Relaxed structures from a DFT study of randomly placed P atoms on Si sites in TiSi2 (Fddd); 6.2 per 100 lattice sites, or 9% of the Si sites

They can include metastable forms, forms that only their symmetry keeps from distorting, and reference structures, such as a clean host or a free molecule. Many lattices were held, and may come from another functional. Learned potentials proposed many of the starting structures, and made any amorphous part.

A periodic cell (13 P, 127 Si and 70 Ti atoms), relaxed in PBEsol with the lattice free:
210
Lattice="-4.7506 -12.247 4.2459 4.7455 4.079 12.7223 -11.8768 8.164 4.2437" pbc="T T T"
Si -1.189 -3.376 2.124
Ti -3.571 -2.04 2.128
Si -1.185 -0.702 2.112
Si -3.571 0.708 2.13
Si -4.752 -10.939 4.228
Si -2.364 -6.826 4.228
Si -4.74 -5.428 4.243
Ti -2.375 -4.081 4.243
Si -4.75 -2.782 4.241
Si -2.357 -1.329 4.225
Ti 0 0.007 4.238
Si -7.137 1.313 4.233
Si -2.372 1.341 4.221
Si -9.503 2.734 4.25
Si -4.727 2.759 4.23
Si -9.523 5.418 4.222
Ti -4.721 -8.182 4.304
Ti -7.192 -4.082 4.251
Si -7.067 -1.308 4.258
Ti -4.731 -0.005 4.301
Ti -7.109 4.063 4.294
Ti -8.342 -6.105 6.316
Si -5.938 -4.781 6.347
Ti -10.665 -2.059 6.325
Si -10.699 0.696 6.346
Si -1.164 0.747 6.346
Si -8.373 4.823 6.345
Ti -5.9 -10.183 6.366
Si -8.313 -8.865 6.35
P -3.556 -8.899 6.387
Si -10.707 -7.465 6.392
Si -5.978 -7.429 6.377
Ti -3.564 -6.176 6.366
Si -10.707 -4.821 6.402
Si -1.191 -4.77 6.366
Si -3.56 -3.4 6.364
Si -8.299 -3.349 6.414
Ti -5.914 -2.037 6.379
Ti -1.217 -2.021 6.367
Si -13.056 -0.701 6.379
Si -8.287 -0.702 6.376
P -3.556 -0.748 6.368
Si -5.983 0.727 6.388
Ti -13.057 2.044 6.366
Ti -3.597 2.006 6.365
Ti 1.197 2.048 6.4
Ti -8.284 2.07 6.363
P -5.931 3.311 6.354
Si -10.695 3.364 6.378
Si -1.22 3.394 6.361
Si -3.533 4.825 6.367
Ti -10.693 6.113 6.365
Ti -5.959 6.115 6.412
Si -8.368 7.437 6.363
Ti -2.369 0.006 8.44
Si -9.51 1.326 8.441
Ti -4.803 4.093 8.436
Si -4.763 -9.488 8.518
Ti -7.135 -8.165 8.485
Ti -2.371 -8.189 8.489
Si -9.496 -6.815 8.488
Si -4.771 -6.822 8.492
Si -11.899 -5.432 8.506
Si -7.127 -5.416 8.457
Si -2.377 -5.431 8.487
Ti -14.249 -4.078 8.473
Ti -9.528 -4.063 8.542
Ti -4.756 -4.077 8.482
Si -11.895 -2.786 8.452
Si -2.374 -2.788 8.494
Si -7.125 -2.745 8.527
Si -0.011 -1.354 8.478
Si -14.229 -1.331 8.496
Si -9.491 -1.313 8.462
Si -4.743 -1.345 8.485
Ti -11.848 -0.02 8.53
Ti -7.144 0.006 8.542
Si -4.764 1.304 8.517
P 0.001 1.309 8.48
Si -11.877 2.744 8.502
Si -7.136 2.781 8.488
Si -2.439 2.775 8.468
Si 2.389 2.791 8.504
Ti -0.01 4.031 8.487
Ti -9.471 4.095 8.49
Si -11.883 5.41 8.489
P -7.134 5.354 8.473
Si -2.365 5.424 8.503
Si -9.549 6.853 8.492
Ti -8.266 6.118 10.547
Si -3.611 -7.429 10.611
Ti -1.188 -6.182 10.602
Ti -5.946 -6.119 10.605
Si -8.251 -4.791 10.597
Si -3.559 -4.793 10.607
Si -15.445 -3.39 10.596
P -10.705 -3.386 10.618
Si -5.914 -3.39 10.61
Si -1.185 -3.385 10.608
Ti -13.023 -2.022 10.617
Ti -3.567 -2.047 10.604
Ti 1.179 -2.038 10.593
P -10.716 -0.742 10.599
Si -5.886 -0.743 10.611
Si -1.195 -0.734 10.596
Si -3.551 0.706 10.613
Si 1.198 0.71 10.62
Si -13.066 0.775 10.612
P -8.277 0.801 10.591
Ti -10.653 1.975 10.604
Ti -5.973 2.016 10.605
Ti -1.187 2.032 10.553
Si -8.333 3.367 10.623
Si -3.577 3.376 10.59
Si 1.183 3.385 10.626
Si -10.693 4.776 10.599
Si -5.916 4.783 10.614
Si -1.188 4.785 10.61
Ti -3.597 6.14 10.614
Si -10.704 7.427 10.604
P -5.938 7.397 10.602
Si -8.351 8.878 10.593
Ti -8.353 -1.988 10.659
Ti -9.472 -0.024 12.626
Si -2.394 -6.819 12.738
Si -9.429 -5.392 12.72
Si -4.754 -5.428 12.73
Si -0.005 -5.424 12.723
Ti -11.841 -4.121 12.728
Ti -2.371 -4.087 12.731
Ti -7.128 -4.03 12.732
Si -14.26 -2.79 12.719
Si -9.521 -2.798 12.743
Si -4.706 -2.782 12.742
Si 0.002 -2.754 12.727
Si -11.883 -1.292 12.741
P -7.114 -1.294 12.736
Si -2.364 -1.336 12.711
Ti -4.784 -0.017 12.739
Ti -0.012 0 12.723
Si -7.121 1.35 12.739
Si -2.38 1.338 12.732
Si 2.374 1.341 12.737
Si -11.864 1.354 12.721
Si -4.746 2.747 12.722
Si -0.014 2.743 12.72
Si -9.516 2.786 12.738
Ti -11.875 4.083 12.724
Ti -7.132 4.089 12.714
Ti -2.384 4.08 12.725
Ti 2.37 4.084 12.723
Si -9.505 5.422 12.701
Si -4.745 5.387 12.749
Si -0.01 5.426 12.73
Si -7.159 6.835 12.725
Si -2.38 6.819 12.728
Ti -4.781 8.14 12.676
Ti -9.536 8.187 12.715
Si -7.143 9.473 12.738
Si -1.187 -7.459 14.83
Si -3.541 -3.396 14.85
Ti -10.721 -2.067 14.845
Ti -1.191 -2.04 14.843
P -13.076 -0.736 14.842
Si -3.551 -0.737 14.82
Si 1.182 -0.708 14.841
Si -10.638 0.737 14.807
Ti -8.314 2.042 14.84
Si -5.96 3.394 14.832
Si -8.326 4.797 14.84
Ti -5.95 6.132 14.84
Si -8.334 7.462 14.846
Si -3.573 7.462 14.847
Si -5.944 8.868 14.831
Ti -8.322 10.2 14.847
Ti -3.567 -6.126 14.856
Si -5.942 -4.785 14.852
Si -1.176 -4.793 14.861
Si 1.181 -3.379 14.855
Si -8.29 -3.346 14.861
Ti -5.948 -2.009 14.851
Si -8.341 -0.702 14.85
Si -1.199 0.705 14.859
Si -5.945 0.77 14.853
Ti -3.583 2.031 14.899
Si -10.699 3.379 14.854
Si -1.178 3.382 14.85
Si -3.567 4.785 14.855
Ti -1.196 6.127 14.854
Ti -11.892 -0.012 16.901
Si -2.373 -5.432 16.973
Ti -4.762 -4.04 16.969
Si -7.166 -2.784 16.982
Si -2.336 -2.78 16.958
Si -9.524 -1.352 16.964
P -4.761 -1.341 16.956
Ti -7.073 -0.01 16.963
Si -9.502 1.336 16.959
P -4.751 1.336 16.974
Si -7.171 2.778 16.964
Ti -4.752 4.026 16.966
Ti -9.505 4.078 16.973
Si -7.133 5.423 16.959
Si -9.513 6.828 16.969
Ti -7.131 8.158 16.964
Si -7.129 10.907 16.96
Ti -8.321 -2.034 19.089
Si -10.707 -0.707 19.068
Si -8.324 0.699 19.057
Ti -10.681 2.039 19.091

A periodic cell (13 P, 127 Si and 70 Ti atoms), relaxed in PBEsol with the lattice free:
210
Lattice="-11.8713 -4.0797 -0.0075 2.384 -12.2518 8.4793 -2.3686 8.1664 12.7124" pbc="T T T"
Ti -10.687 -6.122 2.115
Si -8.307 -4.779 2.122
Si -10.678 -3.379 2.126
Si -5.952 -3.394 2.098
Ti -8.305 -2.044 2.125
Ti -3.584 -2.028 2.053
Si -5.96 -0.701 2.128
Si -1.186 -0.706 2.09
Si -1.185 -3.393 2.151
Ti -9.46 -8.183 4.247
P -2.364 -6.852 4.249
Si -7.139 -6.81 4.247
Si -9.494 -5.413 4.244
Si -4.807 -5.388 4.207
Ti -11.883 -4.083 4.23
Ti -7.124 -4.064 4.237
Si -9.504 -2.737 4.244
Si -4.762 -2.748 4.208
Si -0.006 -2.729 4.236
Si -11.888 -1.346 4.224
Si -2.369 -1.324 4.189
Ti -4.748 -0.009 4.236
Si 0.049 -5.386 4.251
Ti -2.397 -4.124 4.283
Si -7.118 -1.335 4.262
Si -2.381 1.335 4.255
Si -3.555 -8.898 6.33
Si 1.192 -8.87 6.346
Si -10.695 -7.446 6.338
Si -5.92 -7.405 6.343
Ti -3.538 -6.09 6.296
Si -10.685 -4.765 6.33
Si -5.97 -4.802 6.348
P -3.54 -3.338 6.331
Ti -1.214 -2.054 6.341
Si -3.526 -0.714 6.333
P -10.684 0.736 6.349
Si -5.952 0.746 6.322
Si -1.221 3.352 6.345
Si -8.328 -11.562 6.363
Ti -10.675 -10.201 6.362
Ti -5.924 -10.189 6.36
Si -8.316 -8.906 6.378
Si -1.169 -7.462 6.378
Ti -8.322 -6.141 6.405
Si -1.129 -4.816 6.38
Si -8.326 -3.384 6.355
Ti -10.68 -1.983 6.353
Ti -5.875 -2.037 6.402
Si -8.258 -0.733 6.378
Si -1.184 0.708 6.378
Ti -3.584 2.033 6.407
Ti -0.003 -12.265 8.435
Si -11.893 -5.376 8.438
Ti -4.713 -4.014 8.419
Ti -11.841 0.017 8.426
Si -7.18 2.779 8.446
Si -9.476 -15.01 8.494
Si -7.117 -13.594 8.476
P -2.378 -13.539 8.48
Ti -9.495 -12.27 8.477
Ti -4.717 -12.221 8.472
Si -7.156 -10.953 8.473
Si -2.318 -10.93 8.463
Si -9.502 -9.529 8.495
P -4.753 -9.462 8.462
Si 0.001 -9.476 8.482
Ti -7.108 -8.162 8.462
Ti -2.403 -8.185 8.468
P -9.489 -6.862 8.483
Si -4.722 -6.806 8.455
Si 0.011 -6.833 8.492
Si -7.073 -5.394 8.486
Si -2.361 -5.436 8.475
Ti -9.492 -4.142 8.473
Ti 0.043 -4.065 8.49
Si -7.158 -2.77 8.474
Si -2.304 -2.827 8.471
Si -11.84 -2.731 8.462
Si -9.478 -1.346 8.493
P -4.733 -1.309 8.481
Ti -7.051 0.005 8.476
Ti -2.408 -0.015 8.522
Si -9.475 1.332 8.478
P -4.748 1.349 8.472
Si -2.311 2.772 8.491
Ti -4.762 4.047 8.522
Ti -3.574 -10.201 10.532
Ti -10.689 -6.118 10.539
Ti -3.537 -2.004 10.533
Ti -5.902 2.082 10.531
Si -8.295 -12.963 10.605
Si -5.954 -11.554 10.604
Si -1.166 -11.524 10.602
Ti -8.3 -10.207 10.594
Ti 1.189 -10.212 10.597
Si -10.678 -8.905 10.615
Si -5.941 -8.884 10.59
Si -1.189 -8.871 10.59
Si -8.291 -7.462 10.596
Si 1.188 -7.478 10.598
Si -3.549 -7.428 10.6
Ti -5.923 -6.14 10.585
Ti -1.182 -6.13 10.6
Si -8.283 -4.786 10.602
Si -3.56 -4.785 10.577
Si -5.929 -3.389 10.586
Si -1.16 -3.402 10.607
Si -10.629 -3.345 10.579
Ti -8.291 -2.035 10.603
Si -10.674 -0.703 10.601
Si -5.929 -0.728 10.605
P -1.188 -0.736 10.581
Si -13.043 0.692 10.584
Si -8.291 0.697 10.59
Si -3.576 0.77 10.624
Ti -10.67 2.036 10.585
Ti -1.169 1.984 10.61
Si -8.347 3.353 10.594
Si -3.486 3.369 10.613
P -5.914 4.82 10.57
Ti -3.583 6.158 10.583
Si -9.503 -10.918 12.701
Si -4.746 -10.912 12.687
Si -7.122 -9.475 12.704
Si -2.376 -9.508 12.707
Ti -9.488 -8.17 12.716
Ti -4.742 -8.166 12.703
Ti -0.001 -8.169 12.72
Si -7.112 -6.819 12.713
Si -2.365 -6.839 12.722
Si -9.499 -5.421 12.696
Si -4.742 -5.417 12.706
Si 0.003 -5.428 12.735
Ti -11.882 -4.099 12.657
Ti -7.112 -4.072 12.711
Ti -2.363 -4.087 12.71
Si -9.493 -2.779 12.719
Si -4.733 -2.752 12.695
Si 0.027 -2.778 12.716
Si -11.849 -1.351 12.731
Si -7.101 -1.326 12.709
Si -2.383 -1.343 12.705
Ti -4.738 -0.004 12.713
Si -11.869 1.331 12.702
Si -7.087 1.368 12.668
Si -9.493 2.735 12.718
Si -4.726 2.746 12.724
Ti -11.868 4.082 12.713
Ti -2.357 4.08 12.735
Ti -7.089 4.153 12.654
Si -9.534 5.394 12.705
Si -4.672 5.386 12.719
Si -2.351 6.821 12.709
Ti -7.128 -12.24 12.771
Ti -9.466 -0.007 12.755
Si -2.372 1.344 12.754
Ti -10.649 -10.23 14.837
Ti -5.952 -10.23 14.816
Si -3.563 -8.864 14.823
Si -8.301 -8.849 14.83
Si -10.68 -7.46 14.843
Si -5.936 -7.466 14.819
Ti -8.307 -6.123 14.83
Ti -3.558 -6.123 14.829
Si -10.67 -4.781 14.815
Si -5.926 -4.795 14.828
Si -1.167 -4.788 14.838
Si -8.291 -3.394 14.827
Si -3.559 -3.387 14.815
Ti -5.95 -2.017 14.827
Ti -1.177 -2.043 14.82
Si -13.029 -0.7 14.838
P -8.266 -0.733 14.793
Si -3.546 -0.732 14.821
Si -1.175 0.693 14.826
Si -10.719 0.765 14.828
Si -5.902 0.752 14.82
Ti -8.299 1.981 14.817
Si -5.95 3.393 14.807
Si -1.189 -7.465 14.853
Ti -10.612 -1.999 14.887
Ti -3.57 2.031 14.887
Ti -7.115 -8.166 16.95
Si -4.759 -6.836 16.941
Si -11.857 -5.399 16.929
Si -2.363 -5.41 16.919
Ti -4.733 -4.095 16.948
Si -11.902 -2.777 16.949
Si -2.378 -2.755 16.931
Si -4.741 -1.353 16.935
Ti -7.142 -0.016 16.905
Ti -2.397 0.012 16.947
Si -9.481 -9.475 16.953
Si -9.494 -6.813 16.953
Si 0.013 -6.82 16.961
Si -7.118 -5.426 16.969
Ti -0.011 -4.069 17.008
Ti -9.484 -4.032 16.955
Si -7.077 -2.814 16.953
P -9.509 -1.306 17.017
Si -3.565 -4.817 19.049
Si -10.629 -8.906 19.07
Si -8.311 -7.459 19.062
Ti -10.706 -6.147 19.067
Ti -5.881 -6.135 19.115
Si -8.296 -4.777 19.076
Si -5.91 -3.354 19.053
P -1.179 -3.344 19.083
Ti -3.529 -2.05 19.06

A periodic cell (13 P, 127 Si and 70 Ti atoms), relaxed in PBEsol with the lattice free:
210
Lattice="-11.8636 -0.0025 -4.2293 -2.3831 -12.2506 8.4807 -2.384 8.1697 12.7244" pbc="T T T"
Ti -10.658 -2.061 -2.156
Si -8.347 -0.74 -2.08
Si -10.693 0.691 -2.129
Si -11.855 -5.422 -0.005
Ti -9.498 -4.087 0.01
Si -11.848 -2.745 -0.005
Si -7.104 -2.734 0.007
Si -9.51 -1.355 0.023
Si -4.737 -1.356 -0.005
Ti -11.863 -0.003 0.012
Ti -2.377 -0.005 -0.004
Ti -7.101 0.064 -0.039
Si -9.531 1.293 0.009
Si -13.057 -7.478 2.141
Ti -10.718 -6.11 2.136
P -13.023 -4.832 2.094
Si -8.307 -4.783 2.129
Si -5.936 -3.377 2.127
Si -10.653 -3.348 2.146
Ti -13.053 -2.098 2.14
Ti -8.31 -2.049 2.139
Ti -3.561 -2.042 2.127
Si -10.67 -0.692 2.136
Si -5.931 -0.702 2.098
Si -1.194 -0.704 2.129
Si -13.054 0.703 2.138
Si -8.318 0.7 2.139
Si -3.538 0.689 2.134
Ti -10.668 2.045 2.141
Ti -5.954 2.047 2.071
Si -13.051 3.373 2.121
Ti -9.473 -8.187 4.248
Si -7.128 -6.812 4.245
Si -9.501 -5.426 4.236
Si -4.764 -2.746 4.242
Si -11.854 -1.309 4.229
Si -7.103 -1.321 4.227
Ti -4.748 -0.005 4.24
Si -11.862 1.344 4.239
Si -7.108 1.338 4.238
Si -2.359 1.339 4.234
Si -4.754 2.732 4.221
Si -11.873 -9.52 4.263
Si -11.843 -6.895 4.261
Si -4.741 -5.421 4.266
Ti -11.953 -4.102 4.252
Ti -7.131 -4.071 4.251
Ti -2.361 -4.092 4.291
Si -9.498 -2.766 4.265
Si -2.367 -1.348 4.251
Ti -9.474 -0.019 4.304
Si -9.486 2.743 4.283
Ti -11.864 4.081 4.254
Ti -5.988 -10.208 6.303
Ti -13.105 -6.084 6.324
Si -5.92 3.379 6.342
P -8.313 -11.471 6.375
Ti -10.639 -10.215 6.422
Si -13.014 -8.903 6.383
Si -8.316 -8.871 6.363
Si -3.563 -8.864 6.368
Si -10.686 -7.434 6.363
Si -5.95 -7.436 6.36
Ti -8.316 -6.13 6.367
Ti -3.517 -6.087 6.42
Si -10.658 -4.816 6.353
Si -5.939 -4.785 6.37
P -13.058 -3.351 6.375
Si -8.315 -3.386 6.369
Si -3.624 -3.314 6.352
Ti -10.721 -2.022 6.368
Ti -5.971 -2.016 6.372
P -13.063 -0.712 6.374
P -8.296 -0.726 6.387
Si -3.539 -0.689 6.367
Si -5.886 0.738 6.356
Si -10.687 0.769 6.368
Ti -13.057 2.006 6.376
Ti -8.285 2.007 6.428
Ti -3.554 2.048 6.351
Si -10.672 3.375 6.375
Si -13.079 4.789 6.351
Si -8.304 4.813 6.355
Ti -10.681 6.127 6.467
Si -4.768 -9.517 8.447
Ti -14.226 -4.077 8.435
Ti -11.898 -0.032 8.444
Si -7.064 -10.962 8.483
Si -2.389 -10.897 8.48
Si -14.233 -9.512 8.506
P -9.512 -9.444 8.507
Ti -11.845 -8.193 8.492
Ti -7.162 -8.187 8.478
Ti -2.404 -8.119 8.532
Si -4.814 -6.878 8.472
Si -14.224 -6.843 8.49
Si -9.501 -6.82 8.49
Si -11.864 -5.43 8.481
Si -7.134 -5.42 8.496
P -2.427 -5.355 8.511
Ti -9.506 -4.079 8.482
Ti -4.732 -4.102 8.485
Si -11.858 -2.792 8.507
Si -7.13 -2.802 8.482
Si -2.41 -2.769 8.474
Si -14.279 -1.308 8.514
Si -9.514 -1.341 8.492
Si -4.747 -1.331 8.48
Ti -7.13 0.022 8.488
Ti -2.359 -0.014 8.535
Si -14.26 1.345 8.514
Si -9.556 1.314 8.514
Si -4.695 1.318 8.467
Si -11.878 2.728 8.492
P -7.128 2.778 8.485
Si -2.372 2.754 8.484
Ti -14.222 4.103 8.498
Ti -9.502 4.133 8.487
Ti -4.781 4.068 8.482
P -11.914 5.352 8.493
Si -7.089 5.404 8.489
Si -2.383 5.427 8.467
Si -14.293 6.861 8.49
P -9.471 6.903 8.488
Ti -3.566 -10.161 10.595
Si -10.71 -8.884 10.637
Si -5.988 -8.913 10.583
Si -13.055 -7.463 10.614
Si -8.314 -7.432 10.617
P -3.58 -7.433 10.612
Ti -10.69 -6.131 10.612
Ti -5.918 -6.148 10.609
Si -13.065 -4.795 10.603
Si -8.319 -4.784 10.61
Si -3.635 -4.811 10.621
Si -10.678 -3.383 10.621
Si -5.951 -3.383 10.595
Ti -13.065 -2.043 10.605
Ti -8.289 -2.024 10.598
Ti -3.542 -2.024 10.602
Si -10.708 -0.707 10.613
P -5.956 -0.731 10.587
Si -13.066 0.699 10.611
Si -8.369 0.739 10.62
Si -3.57 0.778 10.613
Ti -5.97 2.017 10.554
Ti -10.7 2.053 10.621
Si -13.064 3.343 10.618
Si -8.333 3.382 10.611
Si -3.575 3.395 10.607
Si -10.683 4.792 10.627
Si -5.937 4.806 10.624
Ti -3.568 6.122 10.598
Ti -8.339 6.175 10.563
Si -5.907 7.436 10.59
Ti -9.505 -8.161 12.727
Ti -4.737 -8.16 12.672
Si -11.887 -6.831 12.747
Si -7.126 -6.835 12.723
Si -14.242 -5.425 12.747
Si -9.494 -5.42 12.721
Ti -11.875 -4.087 12.734
Ti -7.129 -4.072 12.723
Si -14.261 -2.751 12.72
Si -4.752 -2.78 12.715
Si -9.509 -2.746 12.736
Si -11.881 -1.347 12.744
Si -7.144 -1.328 12.727
Ti -14.261 0.001 12.739
Ti -9.512 0 12.735
Ti -4.786 -0.019 12.672
Si -11.889 1.327 12.744
Si -7.144 1.336 12.732
Si -4.774 2.738 12.716
Si -9.512 2.752 12.742
Ti -7.134 4.081 12.729
Si -4.756 5.413 12.733
Si -4.778 -5.41 12.754
Si -5.936 -7.467 14.835
Ti -8.322 -6.138 14.844
Ti -3.56 -6.135 14.839
Si -15.451 -4.786 14.845
Si -10.664 -4.788 14.844
Si -5.951 -4.79 14.844
Si -13.093 -3.365 14.825
Si -3.562 -3.381 14.824
Ti -5.95 -2.043 14.835
Si -8.31 -0.705 14.838
Si -3.596 -0.705 14.844
Si -10.7 0.741 14.842
Si -5.948 0.714 14.845
Ti -3.585 2.04 14.85
Si -8.312 -3.378 14.852
Ti -15.444 -2.047 14.856
Ti -10.682 -2.033 14.901
Si -13.065 -0.705 14.861
Ti -8.318 2.042 14.859
Si -5.943 3.381 14.863
Si -3.574 4.787 14.853
P -9.508 -1.275 16.947
Si -7.126 -5.43 16.951
Ti -14.231 -4.153 16.968
Ti -4.759 -4.086 16.956
Ti -9.564 -4.031 17.016
Si -11.954 -2.771 16.967
Si -7.096 -2.777 16.962
Si -4.769 -1.339 16.964
Ti -7.163 -0.02 16.973
Si -4.775 1.306 16.972
Si -5.94 -3.377 19.087
